Relaxed structures from a DFT study of H2 adsorbed on Rh(111) precovered with 3.0 PF3 per nm²

They can include metastable forms and reference structures, such as a clean host or a free molecule. Learned potentials proposed many of the starting structures, and made any amorphous part.

A slab (F9H2P3Rh64), relaxed in rev-vdW-DF2 with the first 32 atoms held:
78
Lattice="10.7803 0 0 -5.3901 9.336 0 0 0 22.5" pbc="T T F"
Rh 0 1.556 6
Rh 2.695 1.556 6
Rh 5.39 1.556 6
Rh 8.085 1.556 6
Rh -1.347 3.89 6
Rh 1.347 3.89 6
Rh 4.043 3.89 6
Rh 6.738 3.89 6
Rh -2.695 6.224 6
Rh 0 6.224 6
Rh 2.695 6.224 6
Rh 5.39 6.224 6
Rh -4.043 8.558 6
Rh -1.348 8.558 6
Rh 1.348 8.558 6
Rh 4.043 8.558 6
Rh 1.347 0.778 8.2
Rh 4.043 0.778 8.2
Rh 6.738 0.778 8.2
Rh 9.433 0.778 8.2
Rh 0 3.112 8.2
Rh 2.695 3.112 8.2
Rh 5.39 3.112 8.2
Rh 8.085 3.112 8.2
Rh -1.347 5.446 8.2
Rh 1.347 5.446 8.2
Rh 4.043 5.446 8.2
Rh 6.738 5.446 8.2
Rh -2.695 7.78 8.2
Rh 0 7.78 8.2
Rh 2.695 7.78 8.2
Rh 5.39 7.78 8.2
Rh 2.689 0.002 10.38
Rh 5.383 0.001 10.379
Rh 8.076 0.005 10.378
Rh 10.774 0.002 10.38
Rh 1.345 2.34 10.378
Rh 4.039 2.336 10.357
Rh 6.735 2.339 10.379
Rh 9.429 2.337 10.358
Rh -0.006 4.671 10.38
Rh 2.689 4.669 10.377
Rh 5.385 4.67 10.381
Rh 8.08 4.67 10.379
Rh -1.351 7.006 10.379
Rh 1.343 7.004 10.358
Rh 4.038 7.006 10.38
Rh 6.735 7.004 10.358
Rh -0.013 1.563 12.519
Rh 2.688 1.564 12.525
Rh 5.377 1.562 12.523
Rh 8.08 1.562 12.528
Rh -1.354 3.892 12.526
Rh 4.035 3.892 12.526
Rh -2.708 6.23 12.523
Rh -0.006 6.231 12.526
Rh 2.682 6.231 12.522
Rh 5.383 6.229 12.524
Rh -4.049 8.561 12.528
Rh 1.341 8.559 12.524
Rh 1.342 3.894 12.705
Rh 6.732 3.892 12.703
Rh -1.353 8.562 12.703
Rh 4.04 8.559 12.668
H 4.427 8.331 14.272
H 3.609 8.821 14.256
P 1.333 3.9 14.84
P 6.725 3.896 14.837
P -1.365 8.567 14.838
F 3.326 0.415 15.615
F 0.664 2.703 15.621
F 6.053 2.698 15.618
F 2.703 3.922 15.624
F 8.095 3.912 15.622
F 0.628 5.079 15.618
F 6.024 5.074 15.619
F -2.046 7.375 15.618
F 0.002 8.579 15.626

A slab (F9H2P3Rh64), relaxed in rev-vdW-DF2 with the first 32 atoms held:
78
Lattice="10.7803 0 0 -5.3901 9.336 0 0 0 22.5" pbc="T T F"
Rh 0 1.556 6
Rh 2.695 1.556 6
Rh 5.39 1.556 6
Rh 8.085 1.556 6
Rh -1.347 3.89 6
Rh 1.347 3.89 6
Rh 4.043 3.89 6
Rh 6.738 3.89 6
Rh -2.695 6.224 6
Rh 0 6.224 6
Rh 2.695 6.224 6
Rh 5.39 6.224 6
Rh -4.043 8.558 6
Rh -1.348 8.558 6
Rh 1.348 8.558 6
Rh 4.043 8.558 6
Rh 1.347 0.778 8.2
Rh 4.043 0.778 8.2
Rh 6.738 0.778 8.2
Rh 9.433 0.778 8.2
Rh 0 3.112 8.2
Rh 2.695 3.112 8.2
Rh 5.39 3.112 8.2
Rh 8.085 3.112 8.2
Rh -1.347 5.446 8.2
Rh 1.347 5.446 8.2
Rh 4.043 5.446 8.2
Rh 6.738 5.446 8.2
Rh -2.695 7.78 8.2
Rh 0 7.78 8.2
Rh 2.695 7.78 8.2
Rh 5.39 7.78 8.2
Rh -0.002 0.003 10.376
Rh 2.685 0.002 10.377
Rh 5.391 0.004 10.379
Rh 8.075 0.002 10.378
Rh 1.344 2.345 10.377
Rh 4.04 2.329 10.361
Rh 6.734 2.344 10.377
Rh 9.428 2.329 10.36
Rh -0.004 4.674 10.375
Rh 2.685 4.67 10.378
Rh 5.391 4.672 10.379
Rh 8.074 4.669 10.377
Rh -4.046 7.014 10.377
Rh -1.351 6.998 10.359
Rh 1.345 7.013 10.375
Rh 4.038 6.997 10.358
Rh -0.026 1.564 12.519
Rh 2.702 1.555 12.522
Rh 5.367 1.566 12.526
Rh 8.09 1.557 12.522
Rh -1.356 3.89 12.523
Rh 4.034 3.891 12.521
Rh -2.69 6.229 12.521
Rh -0.025 6.232 12.52
Rh 2.702 6.225 12.52
Rh 5.367 6.232 12.525
Rh -1.355 8.558 12.521
Rh 4.037 8.557 12.521
Rh 1.341 3.889 12.665
Rh 6.731 3.893 12.704
Rh -4.051 8.562 12.706
Rh 1.341 8.558 12.703
H 1.762 3.754 14.277
H 0.871 4.069 14.259
P 6.756 3.914 14.838
P 1.325 8.532 14.839
P -4.072 8.609 14.842
F 5.719 0.132 15.628
F 0.94 0.608 15.597
F 7.417 2.714 15.624
F 5.397 3.964 15.64
F 7.492 5.084 15.603
F 0.992 7.188 15.601
F 5.743 7.644 15.634
F -2.749 8.288 15.641
F 2.637 8.9 15.634

A slab (F9H2P3Rh64), relaxed in rev-vdW-DF2 with the first 32 atoms held:
78
Lattice="10.7803 0 0 -5.3901 9.336 0 0 0 22.5" pbc="T T F"
Rh 0 1.556 6
Rh 2.695 1.556 6
Rh 5.39 1.556 6
Rh 8.085 1.556 6
Rh -1.347 3.89 6
Rh 1.347 3.89 6
Rh 4.043 3.89 6
Rh 6.738 3.89 6
Rh -2.695 6.224 6
Rh 0 6.224 6
Rh 2.695 6.224 6
Rh 5.39 6.224 6
Rh -4.043 8.558 6
Rh -1.348 8.558 6
Rh 1.348 8.558 6
Rh 4.043 8.558 6
Rh 1.347 0.778 8.2
Rh 4.043 0.778 8.2
Rh 6.738 0.778 8.2
Rh 9.433 0.778 8.2
Rh 0 3.112 8.2
Rh 2.695 3.112 8.2
Rh 5.39 3.112 8.2
Rh 8.085 3.112 8.2
Rh -1.347 5.446 8.2
Rh 1.347 5.446 8.2
Rh 4.043 5.446 8.2
Rh 6.738 5.446 8.2
Rh -2.695 7.78 8.2
Rh 0 7.78 8.2
Rh 2.695 7.78 8.2
Rh 5.39 7.78 8.2
Rh -0.005 0.008 10.376
Rh 2.697 0.006 10.359
Rh 5.384 0 10.376
Rh 1.336 2.331 10.377
Rh 4.036 2.344 10.378
Rh 6.739 2.341 10.36
Rh 9.429 2.334 10.376
Rh -2.702 4.678 10.378
Rh 0.001 4.674 10.359
Rh 2.692 4.667 10.377
Rh 5.38 4.666 10.377
Rh -1.359 7.001 10.375
Rh 1.341 7.009 10.377
Rh 4.045 7.008 10.36
Rh 6.733 7 10.378
Rh 2.683 9.334 10.377
Rh 2.696 1.552 12.523
Rh 5.387 1.562 12.521
Rh 8.066 1.575 12.522
Rh -1.354 3.898 12.521
Rh 1.326 3.905 12.523
Rh 6.737 3.885 12.524
Rh 0.003 6.218 12.517
Rh 2.691 6.229 12.523
Rh 5.372 6.241 12.524
Rh -4.046 8.569 12.52
Rh -1.367 8.576 12.523
Rh 4.046 8.552 12.519
Rh -0.008 1.563 12.707
Rh 4.036 3.895 12.704
Rh -2.699 6.232 12.703
Rh 1.347 8.562 12.665
H 1.665 8.245 14.273
H 0.967 8.887 14.259
P -0.047 1.535 14.842
P 4 3.917 14.838
P -2.679 6.256 14.839
F 9.757 0.549 15.598
F 1.267 1.175 15.639
F 4.631 2.715 15.643
F -0.423 2.846 15.635
F 2.619 3.977 15.602
F 7.8 4.929 15.638
F 4.713 5.09 15.621
F -1.356 6.661 15.601
F -3.666 7.206 15.622

A slab (F9H2P3Rh64), relaxed in rev-vdW-DF2 with the first 32 atoms held:
78
Lattice="10.7803 0 0 -5.3901 9.336 0 0 0 22.5" pbc="T T F"
Rh 0 1.556 6
Rh 2.695 1.556 6
Rh 5.39 1.556 6
Rh 8.085 1.556 6
Rh -1.347 3.89 6
Rh 1.347 3.89 6
Rh 4.043 3.89 6
Rh 6.738 3.89 6
Rh -2.695 6.224 6
Rh 0 6.224 6
Rh 2.695 6.224 6
Rh 5.39 6.224 6
Rh -4.043 8.558 6
Rh -1.348 8.558 6
Rh 1.348 8.558 6
Rh 4.043 8.558 6
Rh 1.347 0.778 8.2
Rh 4.043 0.778 8.2
Rh 6.738 0.778 8.2
Rh 9.433 0.778 8.2
Rh 0 3.112 8.2
Rh 2.695 3.112 8.2
Rh 5.39 3.112 8.2
Rh 8.085 3.112 8.2
Rh -1.347 5.446 8.2
Rh 1.347 5.446 8.2
Rh 4.043 5.446 8.2
Rh 6.738 5.446 8.2
Rh -2.695 7.78 8.2
Rh 0 7.78 8.2
Rh 2.695 7.78 8.2
Rh 5.39 7.78 8.2
Rh 2.695 0.009 10.358
Rh 5.392 0.009 10.371
Rh 10.762 0.008 10.371
Rh 1.337 2.339 10.359
Rh 4.044 2.346 10.375
Rh 6.74 2.331 10.358
Rh 9.421 2.341 10.38
Rh -0.007 4.67 10.379
Rh 2.691 4.68 10.382
Rh 5.38 4.668 10.377
Rh 8.081 4.666 10.376
Rh -1.347 7.002 10.357
Rh 1.346 7.008 10.381
Rh 4.032 7.013 10.375
Rh 6.728 6.996 10.358
Rh 2.692 9.334 10.406
Rh 0.015 1.563 12.52
Rh 2.678 1.553 12.522
Rh 5.378 1.564 12.525
Rh 8.06 1.582 12.528
Rh 1.337 3.891 12.524
Rh 6.724 3.897 12.522
Rh -2.711 6.245 12.526
Rh -0.017 6.232 12.52
Rh 2.679 6.222 12.526
Rh 5.401 6.228 12.521
Rh -4.023 8.562 12.511
Rh -1.382 8.566 12.517
Rh -1.357 3.898 12.707
Rh 4.032 3.892 12.703
Rh 1.315 8.563 12.707
Rh 4.065 8.567 12.662
H 4.278 9.049 14.25
H 4.23 8.102 14.261
P -1.38 3.914 14.842
P 4.013 3.9 14.839
P 1.132 8.577 14.836
F -0.28 8.59 15.54
F -0.848 2.658 15.638
F 4.717 2.728 15.628
F 2.637 3.875 15.612
F 8.031 4.079 15.611
F -0.567 5.017 15.625
F 4.67 5.103 15.623
F 7.173 0.429 15.652
F 1.767 7.391 15.665

A slab (F9H2P3Rh64), relaxed in rev-vdW-DF2 with the first 32 atoms held:
78
Lattice="10.7803 0 0 -5.3901 9.336 0 0 0 22.5" pbc="T T F"
Rh 0 1.556 6
Rh 2.695 1.556 6
Rh 5.39 1.556 6
Rh 8.085 1.556 6
Rh -1.347 3.89 6
Rh 1.347 3.89 6
Rh 4.043 3.89 6
Rh 6.738 3.89 6
Rh -2.695 6.224 6
Rh 0 6.224 6
Rh 2.695 6.224 6
Rh 5.39 6.224 6
Rh -4.043 8.558 6
Rh -1.348 8.558 6
Rh 1.348 8.558 6
Rh 4.043 8.558 6
Rh 1.347 0.778 8.2
Rh 4.043 0.778 8.2
Rh 6.738 0.778 8.2
Rh 9.433 0.778 8.2
Rh 0 3.112 8.2
Rh 2.695 3.112 8.2
Rh 5.39 3.112 8.2
Rh 8.085 3.112 8.2
Rh -1.347 5.446 8.2
Rh 1.347 5.446 8.2
Rh 4.043 5.446 8.2
Rh 6.738 5.446 8.2
Rh -2.695 7.78 8.2
Rh 0 7.78 8.2
Rh 2.695 7.78 8.2
Rh 5.39 7.78 8.2
Rh -0.005 0.007 10.36
Rh 2.697 0.01 10.379
Rh 5.386 0.003 10.359
Rh 8.075 0.01 10.38
Rh 1.341 2.337 10.382
Rh 4.035 2.329 10.379
Rh 6.733 2.33 10.38
Rh 9.427 2.337 10.381
Rh -2.695 4.668 10.361
Rh -0.004 4.672 10.381
Rh 2.686 4.668 10.359
Rh 5.386 4.66 10.361
Rh -4.038 7.011 10.362
Rh -1.347 7.007 10.38
Rh 1.333 7.007 10.379
Rh 4.027 7.011 10.363
Rh -0.008 1.556 12.527
Rh 5.382 1.561 12.528
Rh -1.365 3.898 12.524
Rh 1.342 3.9 12.527
Rh 4.039 3.911 12.526
Rh 6.717 3.914 12.525
Rh -2.725 6.23 12.528
Rh 2.707 6.228 12.524
Rh 5.383 6.228 12.52
Rh -4.063 8.549 12.523
Rh 4.045 8.546 12.528
Rh -1.357 8.566 12.528
Rh 1.336 8.563 12.525
Rh 2.687 1.562 12.704
Rh 8.079 1.559 12.706
Rh -0.008 6.228 12.706
P 2.672 1.566 14.842
P 8.066 1.575 14.844
P -0.016 6.234 14.843
H 4.629 7.572 15.502
F 1.998 0.372 15.619
F 7.39 0.382 15.625
F 4.042 1.584 15.626
F 9.435 1.596 15.629
F 1.97 2.748 15.617
F 7.362 2.757 15.613
F -0.68 5.033 15.622
F 1.353 6.264 15.626
F -0.729 7.409 15.618
H 4.522 7.722 16.233

A slab (F9H2P3Rh64), relaxed in rev-vdW-DF2 with the first 32 atoms held:
78
Lattice="10.7803 0 0 -5.3901 9.336 0 0 0 25" pbc="T T F"
Rh 0 1.556 6
Rh 2.695 1.556 6
Rh 5.39 1.556 6
Rh 8.085 1.556 6
Rh -1.347 3.89 6
Rh 1.347 3.89 6
Rh 4.043 3.89 6
Rh 6.738 3.89 6
Rh -2.695 6.224 6
Rh 0 6.224 6
Rh 2.695 6.224 6
Rh 5.39 6.224 6
Rh -4.043 8.558 6
Rh -1.348 8.558 6
Rh 1.348 8.558 6
Rh 4.043 8.558 6
Rh 1.347 0.778 8.2
Rh 4.043 0.778 8.2
Rh 6.738 0.778 8.2
Rh 9.433 0.778 8.2
Rh 0 3.112 8.2
Rh 2.695 3.112 8.2
Rh 5.39 3.112 8.2
Rh 8.085 3.112 8.2
Rh -1.347 5.446 8.2
Rh 1.347 5.446 8.2
Rh 4.043 5.446 8.2
Rh 6.738 5.446 8.2
Rh -2.695 7.78 8.2
Rh 0 7.78 8.2
Rh 2.695 7.78 8.2
Rh 5.39 7.78 8.2
Rh 0.004 0.009 10.36
Rh 2.694 0.006 10.379
Rh 5.377 0.004 10.38
Rh 8.069 0.01 10.363
Rh -1.354 2.343 10.361
Rh 1.348 2.342 10.377
Rh 4.037 2.337 10.361
Rh 6.727 2.343 10.38
Rh -0.007 4.672 10.383
Rh 2.687 4.663 10.38
Rh 5.384 4.666 10.38
Rh 8.079 4.67 10.381
Rh -4.043 7.002 10.362
Rh -1.352 7.006 10.381
Rh 1.337 7.003 10.361
Rh 4.037 6.994 10.361
Rh -0.022 1.548 12.526
Rh 8.086 1.544 12.529
Rh 2.686 1.564 12.529
Rh 5.378 1.563 12.526
Rh -1.359 3.89 12.529
Rh 4.031 3.894 12.53
Rh -2.714 6.235 12.525
Rh -0.005 6.234 12.529
Rh 2.69 6.245 12.529
Rh 5.368 6.248 12.529
Rh -4.075 8.565 12.529
Rh 1.359 8.563 12.529
Rh 4.034 8.563 12.517
Rh 1.337 3.894 12.699
Rh 6.729 3.895 12.701
Rh -1.357 8.563 12.701
P 1.318 3.873 14.836
P 6.722 3.904 14.837
P -1.385 8.585 14.837
F 1.225 2.496 15.599
F 6.683 2.536 15.62
F 2.54 4.472 15.63
F 0.168 4.619 15.613
F 5.55 4.621 15.611
F 7.923 4.56 15.62
F -1.41 7.222 15.627
F -2.576 9.288 15.596
F -0.204 9.27 15.624
H 1.736 7.273 17.099
H 1.141 6.862 17.303

A slab (F9H2P3Rh64), relaxed in rev-vdW-DF2 with the first 32 atoms held:
78
Lattice="10.7803 0 0 -5.3901 9.336 0 0 0 25" pbc="T T F"
Rh 0 1.556 6
Rh 2.695 1.556 6
Rh 5.39 1.556 6
Rh 8.085 1.556 6
Rh -1.347 3.89 6
Rh 1.347 3.89 6
Rh 4.043 3.89 6
Rh 6.738 3.89 6
Rh -2.695 6.224 6
Rh 0 6.224 6
Rh 2.695 6.224 6
Rh 5.39 6.224 6
Rh -4.043 8.558 6
Rh -1.348 8.558 6
Rh 1.348 8.558 6
Rh 4.043 8.558 6
Rh 1.347 0.778 8.2
Rh 4.043 0.778 8.2
Rh 6.738 0.778 8.2
Rh 9.433 0.778 8.2
Rh 0 3.112 8.2
Rh 2.695 3.112 8.2
Rh 5.39 3.112 8.2
Rh 8.085 3.112 8.2
Rh -1.347 5.446 8.2
Rh 1.347 5.446 8.2
Rh 4.043 5.446 8.2
Rh 6.738 5.446 8.2
Rh -2.695 7.78 8.2
Rh 0 7.78 8.2
Rh 2.695 7.78 8.2
Rh 5.39 7.78 8.2
Rh 2.689 0.002 10.381
Rh 5.384 0.004 10.382
Rh 1.348 2.334 10.362
Rh 4.038 2.338 10.381
Rh 6.728 2.334 10.361
Rh 9.428 2.326 10.362
Rh 0.004 4.676 10.362
Rh 2.695 4.674 10.38
Rh 5.376 4.672 10.38
Rh 8.069 4.677 10.363
Rh -1.353 7.01 10.361
Rh 1.348 7.011 10.379
Rh 4.038 7.005 10.362
Rh 6.727 7.011 10.379
Rh 2.688 9.331 10.379
Rh 5.385 9.333 10.381
Rh -0.021 1.58 12.53
Rh 2.677 1.566 12.525
Rh 5.386 1.565 12.529
Rh 8.082 1.577 12.527
Rh -1.356 3.895 12.521
Rh 1.316 3.896 12.529
Rh 6.75 3.894 12.528
Rh -2.693 6.211 12.527
Rh -0.02 6.216 12.527
Rh 2.687 6.231 12.53
Rh 5.378 6.23 12.526
Rh -1.357 8.557 12.529
Rh 4.032 8.562 12.53
Rh 4.035 3.894 12.704
Rh -4.05 8.562 12.704
Rh 1.339 8.563 12.702
P 4.017 3.89 14.842
P -4.06 8.56 14.841
P 1.33 8.572 14.841
F 4.029 2.518 15.617
F 2.816 4.559 15.614
F 5.192 4.588 15.628
F -4.049 7.186 15.615
F 1.363 7.203 15.621
F -5.258 9.232 15.617
F 0.127 9.23 15.616
F -2.884 9.256 15.626
F 2.501 9.29 15.616
H -1.525 2.805 17.045
H -1.144 2.168 17.161
